Relaxed surfaces of Ba2CaB2N4 (P21/c)

Miller indices refer to the conventional cell with roughly a = 10.6 Å, b = 11.3 Å, c = 7.6 Å, beta = 92.8°. A slab's termination, or an adsorbate's site, needn't be the most stable one. Unless it was free, the lattice is the bulk crystal's, which may come from another functional.

A (100) slab (12 B, 12 Ba, 6 Ca and 24 N atoms), relaxed in r2SCAN+rVV10 with the first 24 atoms held:
54
Lattice="7.624 0 0 0 11.2624 0 0 0 24.681" pbc="T T F"
Ba 5.469 5.847 10.625
Ba 1.657 11.046 10.625
Ca 5.271 0.074 10.684
Ca 1.459 5.557 10.684
B 7.234 2.7 10.903
B 3.422 2.931 10.903
B 3.453 8.307 10.884
B 7.265 8.586 10.884
N 7.187 1.598 11.669
N 3.375 4.033 11.669
N 3.165 7.283 11.704
N 6.977 9.611 11.704
N 4.621 0.185 13.315
N 0.809 5.446 13.315
B 3.295 0 13.439
Ca 7.107 0 13.439
Ba 1.588 2.652 13.385
Ba 5.4 2.979 13.385
Ca 3.295 5.631 13.439
B 7.107 5.631 13.439
Ba 1.189 8.283 13.493
Ba 5.001 8.611 13.493
N 5.781 5.817 13.563
N 1.969 11.077 13.563
N 4.588 6.481 7.99
N 0.776 10.413 7.99
B 3.529 5.68 8.136
B 7.341 11.214 8.136
Ba 1.972 8.122 8.261
Ba 5.784 8.772 8.261
N 6.23 0.652 8.42
Ba 1.368 2.664 8.424
Ba 5.18 2.968 8.424
N 2.418 4.979 8.42
N 7.597 7.576 10.046
N 3.785 9.317 10.046
N 3.458 1.858 10.075
N 7.27 3.773 10.075
N 7.27 1.57 15.115
N 3.458 4.061 15.115
N 3.262 7.178 15.187
N 7.074 9.715 15.187
B 7.096 2.743 15.765
B 3.284 2.889 15.765
B 3.216 8.369 15.835
B 7.028 8.525 15.835
Ca 5.3 5.696 15.919
Ca 1.488 11.197 15.919
N 3.012 1.671 16.193
N 6.824 3.96 16.193
N 7.013 7.27 16.243
N 3.201 9.623 16.243
Ba 5.112 0.129 16.448
Ba 1.3 5.502 16.448

A (101) slab (24 B, 24 Ba, 12 Ca and 48 N atoms), relaxed in r2SCAN+rVV10 with the first 34 atoms held:
108
Lattice="11.2624 0 0 0 13.3256 0 0 0 28.5647" pbc="T T F"
Ca 5.705 8.046 12.655
Ba 11.046 1.102 12.771
Ca 0 4.658 12.773
B 5.631 4.658 12.773
Ba 0.216 8.213 12.775
B 5.631 11.321 12.773
Ca 5.557 1.27 12.892
N 5.258 12.297 13.607
N 5.817 5.566 13.747
N 1.598 3.207 13.791
N 9.611 3.363 13.936
N 9.455 9.674 13.942
N 1.93 9.937 14.144
Ba 8.279 12.282 14.148
B 8.586 2.538 14.209
B 2.7 2.572 14.222
Ba 2.979 5.657 14.157
B 8.331 9.072 14.343
N 7.561 1.708 14.421
Ba 8.611 5.987 14.407
B 2.955 9.106 14.356
Ba 2.648 12.688 14.417
N 3.824 1.971 14.623
N 3.979 8.281 14.629
N 0.185 6.079 14.817
N 7.229 8.437 14.774
N 10.89 12.673 14.958
Ca 11.188 10.375 15.672
B 0 0.324 15.791
Ba 5.847 3.431 15.789
B 0 6.987 15.791
Ca 5.631 6.987 15.791
Ba 5.415 10.542 15.793
Ca 0.074 3.598 15.91
Ba 8.846 7.864 7.681
Ba 8.84 1.355 8.011
B 8.366 11.038 8.307
B 7.934 4.535 8.424
N 9.057 12.179 8.363
N 8.987 5.339 8.538
N 7.569 9.977 8.532
N 6.874 3.719 8.591
N 11.022 1.296 9.227
N 10.812 8.018 9.168
Ca 10.958 5.8 9.839
Ba 5.605 6.095 9.781
B 0.064 9.091 9.765
Ba 6.111 12.032 9.787
Ca 5.66 2.329 9.872
B 11.081 2.403 9.942
Ca 10.978 12.365 9.925
N 0.414 10.124 10.547
N 7.393 1.055 10.612
N 4.161 0.793 10.677
N 11.125 3.448 10.789
B 3.024 0.202 11.11
B 8.341 0.237 11.116
N 7.382 7.321 11.101
Ba 8.666 9.827 11.068
Ba 2.552 3.161 11.184
Ba 8.368 3.679 11.222
N 3.81 7.53 11.204
B 2.743 6.726 11.277
B 8.536 6.748 11.427
Ba 2.858 10.324 11.444
N 1.701 5.891 11.492
N 9.222 12.707 11.628
N 1.893 13.027 11.614
N 5.429 3.797 11.744
N 9.656 6.159 11.867
N 5.98 10.379 11.883
N 0.348 1.265 16.681
N 4.025 5.485 16.698
N 11.06 7.848 16.821
N 3.59 12.263 16.936
N 7.525 11.944 16.951
Ba 8.489 1.321 17.121
B 2.905 4.896 17.138
N 7.332 5.753 17.073
B 8.374 4.919 17.288
Ba 2.737 7.965 17.343
N 9.442 4.114 17.361
Ba 8.183 8.483 17.381
B 2.71 11.408 17.449
Ba 3.035 1.817 17.497
N 1.751 4.323 17.463
B 8.655 11.443 17.454
N 5.494 8.197 17.775
N 9.792 10.852 17.887
N 6.045 1.52 18.017
N 1.762 10.589 17.953
B 5.449 9.242 18.622
Ca 5.347 12.605 18.64
Ca 5.327 5.844 18.726
Ca 0.028 9.316 18.693
B 5.695 2.553 18.8
Ba 11.236 5.549 18.784
Ba 0.48 12.938 18.778
N 5.391 10.348 19.338
N 5.181 3.627 19.397
N 1.937 1.668 20.032
N 3.356 6.306 20.026
N 1.243 7.925 19.974
B 2.303 7.109 20.141
N 3.426 12.791 20.201
B 2.734 0.607 20.258
Ba 3.208 10.29 20.554
Ba 3.215 3.78 20.884

A (011) slab (24 B, 24 Ba, 12 Ca and 48 N atoms), relaxed in r2SCAN+rVV10 with the first 51 atoms held:
108
Lattice="10.5623 0 0 0.3733 13.5951 0 0 0 29.8937" pbc="T T F"
Ba 4.905 1.932 12.156
B 4.908 5.065 12.25
Ca 10.189 5.065 12.25
B 5.095 11.862 12.25
Ca 10.376 11.862 12.25
Ba 4.911 8.198 12.343
Ba 10.032 1.692 12.504
N 8.463 6.553 12.998
N 4.769 10.858 13.07
N 8.604 13.19 13.14
N 1.398 6.385 13.15
N 1.54 13.111 13.353
N 4.583 4.678 13.487
B 2 0.503 13.721
B 7.463 0.502 13.765
B 2.166 7.303 13.76
B 7.629 7.263 13.776
Ba 7.459 10.544 13.813
Ca 2.475 10.698 13.839
Ca 2.289 4.023 13.922
N 2.803 1.521 14.047
Ba 7.272 4.105 14.055
N 10.378 10.314 14.208
N 6.741 1.425 14.407
N 10.191 3.824 14.416
N 2.889 8.243 14.377
N 6.827 7.944 14.6
Ba 5.091 13.116 15.122
Ba 10.16 6.577 15.333
B 10.002 2.932 15.404
B 10.189 9.73 15.404
Ba 10.219 12.883 15.475
Ba 4.724 6.343 15.685
N 2.989 11.515 16.208
N 9.814 2.04 16.392
N 2.702 4.439 16.401
N 6.927 11.217 16.431
N 10 9.145 16.6
Ba 2.17 1.759 16.752
N 6.64 4.344 16.761
Ca 7.154 1.841 16.886
B 1.979 5.362 17.043
Ca 7.341 8.761 16.969
Ba 2.357 8.915 16.995
B 2.187 12.196 17.032
B 7.65 12.156 17.048
B 7.443 5.362 17.086
N 4.86 1.186 17.321
N 8.276 6.349 17.455
N 5.046 8.601 17.738
N 8.417 13.074 17.658
N 0.605 0.876 8.537
N 10.479 8.331 8.921
Ba 10.325 10.857 8.893
Ba 5.223 3.608 8.986
Ba 10.217 3.273 9.14
B 10.176 7.104 9.289
B 10.344 0.353 9.432
N 9.984 5.95 9.993
N 6.804 1.966 10.118
N 3.288 2.526 10.069
Ba 2.328 6.181 10.359
Ba 2.759 13.247 10.459
N 10.053 13.448 10.487
B 7.614 2.802 10.775
B 2.284 3.021 10.787
Ca 7.61 6.249 10.796
Ca 7.708 13.113 10.838
N 2.789 8.524 10.915
B 2.246 9.725 10.888
B 7.798 9.691 10.864
N 5.261 5.396 10.993
N 7.218 8.51 10.974
N 1.497 10.841 10.999
N 8.565 10.801 10.98
N 8.427 3.643 11.428
N 1.269 3.548 11.486
N 5.388 12.972 11.557
Ba 10.31 8.493 11.759
N 1.179 6.2 17.732
N 1.327 12.963 17.756
Ba 9.939 4.061 18.26
Ca 9.796 0.882 18.411
Ba 4.582 3.887 18.355
B 4.761 7.581 18.53
Ca 10.032 7.699 18.481
B 4.57 0.861 18.581
Ba 4.977 11.037 18.594
Ba 10.052 10.913 18.858
N 8.058 2.291 19.239
N 4.528 6.464 19.235
N 8.202 8.718 19.452
N 1.014 1.918 19.57
N 1.319 8.573 19.706
Ca 2.322 6.409 19.848
Ca 2.444 13.294 19.823
N 4.286 0.609 19.882
B 7.643 9.832 19.948
B 1.679 2.981 20.04
B 7.219 3.022 19.99
B 1.922 9.748 19.992
N 2.371 11.006 20.01
Ba 6.953 6.429 20.075
N 7.246 11.066 20.248
Ba 7.272 13.559 20.231
N 2.407 4.045 20.426
N 6.291 3.698 20.688
Ba 4.199 2.679 21.67

A (10-1) slab (24 B, 24 Ba, 12 Ca and 48 N atoms), relaxed in r2SCAN+rVV10 with the first 44 atoms held:
108
Lattice="11.2624 0 0 0 12.7202 0 0 0 29.8449" pbc="T T F"
N 9.455 0.472 12.147
N 5.446 9.099 12.173
N 1.598 7.038 12.286
N 1.93 0.364 12.46
N 9.611 6.949 12.48
Ba 5.847 5.212 13.128
B 5.631 2.101 13.342
Ca 0.074 5.15 13.325
Ca 0 8.461 13.342
B 5.631 8.461 13.342
Ca 11.188 11.771 13.358
Ba 5.415 11.709 13.555
N 9.333 3.837 14.223
N 1.652 9.972 14.204
N 9.664 9.883 14.397
N 5.258 1.618 14.531
N 1.807 3.729 14.536
N 5.817 7.823 14.51
Ba 8.279 1.099 14.687
Ba 2.979 7.462 14.727
B 8.307 4.3 14.944
B 2.676 10.491 14.9
B 8.562 10.493 14.864
B 2.931 4.298 14.981
Ba 8.611 7.329 15.118
Ba 2.648 0.972 15.158
N 10.89 0.454 15.314
N 0.185 6.969 15.335
N 7.438 11.063 15.309
N 4.033 4.908 15.448
N 7.283 4.82 15.641
N 3.702 10.954 15.622
Ba 11.046 3.082 16.29
Ca 5.557 3.02 16.487
B 0 6.331 16.503
Ca 5.631 6.331 16.503
Ca 5.705 9.641 16.52
B 0 12.691 16.503
Ba 0.216 9.58 16.717
N 7.561 1.707 17.385
N 3.979 7.842 17.365
N 7.229 7.754 17.559
N 3.824 1.599 17.698
N 11.077 5.693 17.672
Ba 9.537 11.04 7.785
N 9.31 0.735 8.466
Ba 8.044 5.071 8.571
B 8.389 1.659 8.745
B 7.601 8.712 8.926
N 8.941 8.657 8.971
N 6.271 8.85 9.058
N 7.488 2.582 9.17
N 0.403 11.05 9.193
N 10.385 4.919 9.352
Ba 11.065 7.387 9.934
Ba 0.076 0.919 10.116
B 11.119 4.298 10.274
B 0.05 10.514 10.346
Ca 5.625 10.681 10.276
Ca 6.019 1.224 10.406
Ca 5.565 7.278 10.569
N 4.075 12.343 11.005
N 7.497 6.007 11.116
N 7.247 12.002 11.186
N 0.382 3.654 11.329
N 3.853 5.868 11.434
Ba 8.78 3.2 11.582
Ba 2.533 9.885 11.611
N 11.129 9.95 11.555
B 8.377 12.607 11.619
B 2.995 0.051 11.702
Ba 8.449 9.524 11.727
B 8.572 6.449 11.788
B 2.706 6.453 11.796
Ba 2.808 3.216 12.027
N 6.034 2.636 12.186
N 0.403 12.156 17.659
Ba 8.439 11.576 17.818
B 8.337 8.339 18.049
B 8.626 2.02 18.143
Ba 2.818 5.267 18.118
B 2.941 8.342 18.057
B 2.746 2.184 18.226
Ba 8.164 4.907 18.234
N 5.498 4.842 18.29
Ba 3.149 11.592 18.263
N 9.484 8.923 18.411
N 6.014 11.137 18.516
N 1.615 2.789 18.658
N 1.865 8.785 18.729
N 9.706 2.448 18.84
Ca 11.196 7.514 19.276
Ca 0.388 0.847 19.439
B 5.681 4.277 19.499
Ca 11.256 4.111 19.569
B 5.487 10.493 19.571
Ba 5.707 1.152 19.729
Ba 5.434 7.404 19.911
N 4.754 9.873 20.493
N 6.034 3.741 20.652
N 1.857 12.21 20.674
N 0.64 5.941 20.787
B 1.969 6.08 20.919
N 3.309 6.134 20.874
B 2.757 0.412 21.099
Ba 2.413 9.72 21.274
N 3.679 1.336 21.379
Ba 3.906 3.751 22.06
